Relaxed structures: amorphous Fe75Co15B5P5

A learned potential made each cell by melting and quenching, and DFT then relaxed it at 0 K.

A cell of the glass, with its volume free (B5Co14Fe73P5), relaxed in r2SCAN:
97
Lattice="10.3824 0 0 0 10.3824 0 0 0 10.3824" pbc="T T T"
Fe 5.862 7.468 0.004
Fe 6.238 9.992 0.053
Fe 3.887 0.683 0.248
Fe 8.001 2.465 0.207
Fe 4.368 5.513 0.344
P 7.87 6.47 0.264
Fe 10.061 6.218 0.737
Co 3.675 2.881 1.045
Fe 10.209 3.338 0.95
Co 2.384 9.236 1.064
Fe 1.005 0.947 1.233
Co 2.06 5.075 1.216
Fe 8.688 0.419 1.346
Fe 5.885 3.572 1.67
Fe 3.55 7.133 1.726
Fe 4.71 9.123 1.691
Fe 8.247 4.676 1.769
P 9.309 8.549 1.783
Fe 1.092 7.517 2.03
Fe 5.825 1.065 2.095
Fe 6.229 6.317 2.067
Fe 7.046 8.774 2.233
Fe 3.06 0.575 2.556
Co 7.878 2.579 2.643
Fe 1.901 3.141 2.576
Fe 4.22 4.798 2.826
Fe 0.238 5.075 2.843
Fe 0.44 9.772 3.015
Fe 10.023 2.167 3.153
Fe 8.677 6.786 3.168
Fe 4.105 2.396 3.563
Fe 2.412 6.096 3.589
Fe 2.755 8.686 3.631
B 6.151 2.787 3.684
Fe 7.78 0.233 3.812
Fe 4.789 7.236 3.856
Fe 5.354 9.661 3.883
Fe 6.781 5.083 4.066
B 0.671 3.611 4.291
Fe 0.472 7.387 4.282
Co 9.061 4.49 4.485
Fe 6.939 7.921 4.705
P 3.503 0.279 4.842
P 9.974 0.69 4.793
Fe 1.661 1.699 4.813
Fe 2.687 3.972 4.754
B 4.19 5.547 4.83
Co 5.6 1.271 5.019
Fe 7.715 2.38 5.112
Fe 9.112 8.923 5.085
Fe 5.301 3.8 5.382
Co 0.867 5.34 5.501
Fe 1.271 9.508 5.588
Co 8.464 6.415 5.758
Fe 2.754 7.174 5.778
Fe 10.07 2.86 5.962
Fe 4.55 8.77 6.122
Fe 5.628 6.385 6.24
Fe 6.737 9.978 6.21
Fe 3.699 2.217 6.264
Co 8.877 0.47 6.634
Fe 7.417 4.336 6.589
Fe 0.109 7.502 6.588
Fe 3.555 4.961 6.706
Fe 2.939 0.027 7.038
Fe 6.203 2.125 7.245
Fe 1.711 3.535 7.266
Fe 9.748 4.969 7.274
Co 8.177 8.313 7.262
Fe 0.893 1.257 7.473
Fe 1.638 6.04 7.715
Fe 8.499 2.42 7.873
Fe 1.974 8.412 8.035
Co 10.187 9.479 8.034
Fe 5.331 4.4 8.068
Fe 6.032 8.456 8.175
Fe 4.998 0.232 8.256
Fe 7.237 6.284 8.262
Co 4.042 6.804 8.256
Fe 7.606 0.209 8.618
Fe 3.713 2.285 8.613
P 10.356 3.024 8.721
B 7.11 3.552 8.672
Fe 9.907 7.014 8.837
Fe 3.029 4.542 9.129
Co 2.024 0.131 9.274
Fe 8.789 4.601 9.49
Co 0.782 4.858 9.524
Fe 9.862 0.885 9.606
Fe 3.959 8.77 9.614
Fe 5.894 2.084 9.747
Fe 8.238 8.611 9.889
Fe 1.776 2.528 10.017
B 4.75 3.697 9.965
Fe 2.091 6.912 10.044
Fe 6.544 4.764 10.181
Fe 0.321 8.961 10.373

A cell of the glass, with its volume free (B5Co16Fe77P5), relaxed in r2SCAN:
103
Lattice="10.5881 0 0 0 10.5881 0 0 0 10.5881" pbc="T T T"
Fe 0.364 8.417 0.059
Fe 10.174 1.968 0.278
Fe 2.119 2.445 0.429
Fe 0.278 4.401 0.378
Fe 5.559 1.082 0.571
Fe 6.742 3.347 0.592
Fe 7.762 5.575 0.58
Co 6.191 7.424 0.661
Fe 4.78 9.319 0.787
Fe 1.601 6.444 1.008
Co 2.5 8.832 0.993
Fe 7.293 10.103 1.288
Fe 5.29 5.137 1.39
Fe 0.84 10.514 1.548
Fe 3.231 0.707 1.637
Co 2.969 4.637 1.563
Co 9.426 9.178 1.843
Fe 9.573 6.67 1.883
B 7.807 7.961 1.87
Fe 8.891 3.799 2.115
P 0.552 2.784 2.156
Fe 4.669 2.832 2.16
Fe 4.153 7.134 2.155
Fe 9.375 1.16 2.486
Fe 7.098 1.958 2.549
Fe 0.976 8.034 2.675
Fe 0.519 5.016 2.798
Fe 5.343 0.348 2.905
B 6.612 4.071 2.906
Fe 6.871 6.319 2.855
Fe 6.016 8.593 2.965
Fe 3.373 9.288 3.142
Fe 2.515 3.166 3.438
Co 1.151 1.09 3.562
Co 4.568 4.959 3.644
Fe 2.495 6.217 3.6
Fe 7.784 10.215 3.588
Fe 8.631 7.851 3.897
Fe 10.342 9.654 3.925
Co 8.866 5.231 4.106
Fe 3.468 1.03 4.407
Fe 5.426 2.846 4.366
Fe 10.453 3.094 4.357
Co 4.62 7.266 4.48
Fe 0.17 6.851 4.581
Fe 7.981 2.942 4.671
Fe 6.706 5.246 4.934
Co 6.599 0.954 5.138
Co 1.618 4.675 5.098
Fe 4.966 9.742 5.072
Fe 2.387 8.338 5.156
Fe 9.604 0.966 5.319
Fe 6.618 7.833 5.423
P 1.323 10.497 5.383
Fe 3.485 3.354 5.735
B 5.003 4.623 5.756
P 10.265 4.974 5.95
Fe 3.438 5.924 5.948
Fe 8.134 9.658 5.876
Fe 1.599 2.085 6.058
Fe 10.429 8.863 6.242
Fe 8.816 6.812 6.3
Fe 4.563 1.335 6.614
Co 6.166 3.176 6.562
Fe 8.133 4.435 6.815
Fe 9.913 2.842 6.947
Fe 1.239 6.863 6.866
Fe 4.373 8.208 6.915
Fe 2.739 10.141 7.102
Fe 5.916 6.012 7.172
Fe 7.769 1.575 7.324
Fe 6.052 10.086 7.279
Fe 1.847 4.407 7.423
Fe 0.373 0.686 7.582
Fe 7.295 8.118 7.789
Fe 4.358 4.032 7.879
Fe 8.842 10.077 8.078
Fe 10.235 5.173 8.217
Fe 3.514 6.334 8.239
Fe 2.92 2.068 8.324
Fe 9.74 7.722 8.354
P 0.786 9.223 8.457
B 9.471 1.585 8.788
Fe 5.593 1.729 8.812
Co 6.707 3.778 8.766
Fe 7.882 6.018 8.792
Fe 0.725 2.795 8.953
Fe 4.284 10.33 8.958
Fe 5.346 7.952 9.119
Fe 2.815 8.5 9.094
Co 1.338 6.543 9.237
Fe 8.879 3.58 9.417
Fe 6.761 9.958 9.586
Fe 2.568 4.594 9.736
Fe 5.467 5.484 9.659
Fe 1.848 0.249 9.821
Co 7.842 1.461 10.124
B 3.699 1.312 10.152
P 9.83 6.323 10.211
Fe 4.419 3.242 10.344
Co 8.311 8.154 10.344
Fe 9.511 10.336 10.324
Co 3.708 6.827 10.551

A cell of the glass, with its volume free (B5Co14Fe73P5), relaxed in r2SCAN:
97
Lattice="10.3814 0 0 0 10.3814 0 0 0 10.3814" pbc="T T T"
Fe 7.03 3.598 0.087
Fe 8.045 1.528 0.386
Fe 10.105 0.169 0.515
Co 1.49 9.142 0.495
Fe 9.876 7.585 0.678
Fe 3.803 9.884 0.85
Fe 0.157 4.959 0.997
B 9.018 3.39 1.139
Fe 5.772 1.381 1.248
Fe 3.418 2.118 1.348
P 2.526 4.393 1.402
Fe 4.792 4.148 1.48
Co 4.664 7.192 1.519
Fe 0.905 2.765 1.624
Fe 8.209 5.308 1.585
Fe 1.743 6.795 1.635
Fe 7.134 7.393 1.739
Fe 8.043 9.839 1.658
Fe 1.603 0.531 2.24
Fe 9.388 1.631 2.367
Fe 5.668 9.272 2.4
Fe 7.34 3.051 2.455
Co 0.328 8.752 2.594
Fe 2.995 8.577 2.725
Fe 9.85 6.6 2.926
Fe 6.139 5.241 3.02
P 5.15 2.502 3.144
Co 1.246 4.806 3.205
Fe 3.467 5.805 3.242
Fe 3.955 0.412 3.3
Fe 9.396 3.972 3.338
Fe 6.949 0.828 3.587
Fe 2.818 2.805 3.571
Fe 7.734 8.621 3.713
Co 9.486 10.269 3.804
Fe 5.414 7.366 4.136
Co 0.723 2.022 4.315
Fe 7.93 6.144 4.271
Fe 1.647 7.167 4.328
Fe 1.455 9.849 4.377
Co 6.599 3.311 4.672
Fe 8.744 2.011 4.791
Fe 4.481 4.366 4.897
Fe 10.168 5.527 5.067
Fe 9.786 8.109 5.069
Fe 5.951 9.74 5.202
Fe 4.788 1.534 5.251
Fe 3.665 9.025 5.251
Fe 1.795 4.502 5.416
B 8.106 9.938 5.421
B 10.184 3.353 5.687
Fe 3.518 6.44 5.825
Fe 8.255 4.124 5.922
Co 7.381 7.917 5.918
P 3.152 2.864 6.036
Fe 6.247 5.724 5.997
Fe 10.109 0.386 6.091
Fe 2.539 0.637 6.176
Fe 7.152 1.337 6.361
Co 1.528 8.854 6.513
Fe 8.767 6.281 6.754
Fe 0.98 6.633 6.86
Fe 5.161 7.98 6.918
Fe 5.41 3.251 6.963
Fe 1.139 2.471 7.092
Co 5.001 0.298 7.352
Fe 9.417 8.748 7.371
Fe 8.983 2.462 7.574
Fe 0.013 4.518 7.609
Fe 6.96 9.49 7.649
Fe 2.861 4.636 7.683
Fe 3.269 2.007 8.147
Co 7.167 4.266 8.125
Fe 5.073 5.627 8.077
Fe 3.169 7.138 8.075
Fe 0.775 0.264 8.288
Fe 7.122 6.974 8.298
Fe 3.199 9.662 8.494
Fe 8.7 0.351 8.736
Fe 6.544 1.819 8.766
Fe 9.616 6.872 8.838
Co 1.216 8.203 8.781
B 9.958 9.097 9.423
Fe 4.758 3.472 9.479
Fe 1.39 5.93 9.463
Fe 5.272 8.01 9.528
Co 8.952 4.781 9.621
P 4.452 1.071 9.739
Fe 1.877 3.56 9.662
Fe 10.072 2.536 9.804
Fe 7.972 8.645 9.904
Co 6.239 10.116 9.999
Fe 1.997 1.138 10.11
Fe 3.7 5.606 10.137
B 8.101 6.6 10.281
P 3.089 7.803 10.303
Fe 6.173 5.812 10.358

A cell of the glass, with its volume free (B5Co16Fe77P5), relaxed in r2SCAN:
103
Lattice="10.6027 0 0 0 10.6027 0 0 0 10.6027" pbc="T T T"
Fe 1.692 3.145 0.076
Fe 7.901 3.492 0.08
Fe 4.863 4.709 0.197
Fe 9.228 5.591 0.199
Fe 3.08 6.32 0.263
Fe 5.654 7.616 0.348
Fe 0.09 1.282 0.554
B 10.251 3.684 0.689
Fe 10.113 7.724 0.742
Co 4.106 2.177 0.876
Fe 4.648 10.468 0.879
Fe 6.965 5.601 0.961
Fe 8.713 10.035 1.118
Fe 6.798 1.397 1.202
Fe 0.88 9.84 1.58
Fe 0.737 5.422 1.689
Fe 3.486 8.431 1.676
Co 8.959 2.152 1.754
Fe 2.769 4.021 2.004
Fe 7.946 7.714 1.955
Fe 6.424 9.653 2.231
Co 5.238 3.822 2.335
Fe 2.539 1.001 2.404
Fe 0.611 2.795 2.45
Fe 9.241 4.473 2.388
Fe 4.987 6.225 2.351
Fe 1.21 7.729 2.478
B 9.842 8.775 2.547
P 2.766 6.209 2.639
Co 5.265 1.337 2.923
Co 10.024 0.343 3.011
P 7.356 5.827 3.088
B 3.785 2.639 3.172
Fe 7.22 3.228 3.193
B 2.17 9.569 3.303
Fe 7.742 0.888 3.374
Fe 4.207 9.923 3.362
Fe 9.732 6.799 3.512
Fe 8.259 9.187 3.876
Fe 5.835 8.028 3.983
Co 2.141 2.811 4.317
Fe 3.595 4.772 4.265
Fe 3.168 7.844 4.291
Fe 9.496 2.42 4.366
Fe 0.4 9.043 4.352
Fe 0.323 4.265 4.558
Fe 1.401 6.293 4.644
Fe 0.977 0.812 4.705
Fe 8.506 4.686 4.672
Fe 5.944 5.261 4.684
Co 5.156 2.99 4.757
Fe 6.098 0.423 5.028
Co 3.73 1.185 4.951
Co 7.767 7.051 5.027
B 4.684 9.281 5.201
Fe 2.557 9.773 5.544
Fe 8.746 0.236 5.598
Fe 7.316 2.623 5.781
Fe 9.853 6.223 6.083
Fe 9.407 8.551 6.05
Fe 6.803 9.086 6.167
Co 3.188 5.989 6.34
Co 0.645 2.385 6.434
Fe 2.9 3.554 6.427
Fe 1.301 7.862 6.395
P 5.985 6.856 6.578
Fe 9.473 3.759 6.685
Fe 5.127 4.58 6.743
Fe 7.52 5.161 6.752
Fe 4.038 8.094 6.836
Co 0.253 10.247 6.894
Fe 4.613 10.351 6.904
Fe 2.575 1.133 7.091
Fe 5.051 2.148 7.091
Co 0.917 5.225 7.266
Fe 9.244 1.443 7.568
Co 8.054 7.38 7.574
Fe 6.848 0.616 7.668
Fe 7.559 3.161 8.215
Fe 2.12 9.501 8.192
Fe 8.567 9.664 8.214
P 1.485 3.291 8.317
Fe 9.222 5.456 8.45
Fe 2.339 7.009 8.418
Fe 10.435 7.698 8.505
Fe 6.102 8.56 8.517
Fe 4.709 6.439 8.716
Fe 0.882 1.192 8.849
P 5.385 3.91 8.818
Fe 3.088 4.764 8.753
Fe 4.513 0.27 9.076
Fe 3.48 2.419 9.155
Fe 10.002 3.281 9.244
Fe 6.92 5.683 9.219
Fe 5.986 1.949 9.733
Fe 3.878 8.637 9.684
Co 8.483 1.178 9.832
Fe 0.851 5.448 9.818
Fe 10.459 9.827 9.785
Fe 8.099 7.774 9.981
Co 6.713 10.077 10.161
Fe 1.617 8.208 10.414
Fe 2.399 0.234 10.462
